Relaxed crystal structures

Li2Ni5O7 (C2/m), relaxed in r2SCAN:
{"group": "C2/m", "cell": {"a": 9.181, "b": 4.078, "c": 6.432, "beta": 97.72}, "sites": [["Li", "4i", 0.4353, 0, 0.2887], ["Ni", "2a", 0, 0, 0], ["Ni", "4i", 0.139, 0, 0.4305], ["Ni", "4i", 0.2868, 0, 0.8552], ["O", "2b", 0, 0.5, 0], ["O", "4i", 0.0642, 0, 0.7263], ["O", "4i", 0.1975, 0, 0.1309], ["O", "4i", 0.3439, 0, 0.5686]]}

LiNi2SbO6 (R3), relaxed in r2SCAN:
{"group": "R3", "cell": {"a": 4.992, "c": 13.757}, "sites": [["Ni", "3a", 0, 0, 0.352], ["Ni", "3a", 0, 0, 0.1565], ["Li", "3a", 0, 0, 0.6252], ["Sb", "3a", 0, 0, 0.8386], ["O", "9b", 0.3002, 0.0123, 0.2419], ["O", "9b", 0.6661, 0.9749, 0.7519]]}

LiNi2TeO6 (R3), relaxed in r2SCAN:
{"group": "R3", "cell": {"a": 5.018, "c": 13.813}, "sites": [["Li", "3a", 0, 0, 0.274], ["Ni", "3a", 0, 0, 0.55], ["Ni", "3a", 0, 0, 0.7457], ["Te", "3a", 0, 0, 0.0631], ["O", "9b", 0.0147, 0.374, 0.3245], ["O", "9b", 0.0285, 0.6774, 0.8147]]}

LiBiNi2O6 (R3), relaxed in r2SCAN:
{"group": "R3", "cell": {"a": 5.128, "c": 13.633}, "sites": [["Ni", "3a", 0, 0, 0.35], ["Ni", "3a", 0, 0, 0.1517], ["Li", "3a", 0, 0, 0.623], ["Bi", "3a", 0, 0, 0.8407], ["O", "9b", 0.2757, 0.9889, 0.2401], ["O", "9b", 0.653, 0.9685, 0.7453]]}

LiNi2NbO6 (R3), relaxed in r2SCAN:
{"group": "R3", "cell": {"a": 4.974, "c": 13.807}, "sites": [["Ni", "3a", 0, 0, 0.352], ["Ni", "3a", 0, 0, 0.1573], ["Li", "3a", 0, 0, 0.6316], ["Nb", "3a", 0, 0, 0.8426], ["O", "9b", 0.3025, 0.0163, 0.2447], ["O", "9b", 0.667, 0.9773, 0.7536]]}

LiNi2SbO6 (R3), relaxed in r2SCAN+U:
{"group": "R3", "cell": {"a": 4.998, "c": 13.839}, "sites": [["Ni", "3a", 0, 0, 0.352], ["Ni", "3a", 0, 0, 0.1568], ["Li", "3a", 0, 0, 0.624], ["Sb", "3a", 0, 0, 0.838], ["O", "9b", 0.3009, 0.0128, 0.2411], ["O", "9b", 0.6654, 0.9717, 0.7523]]}
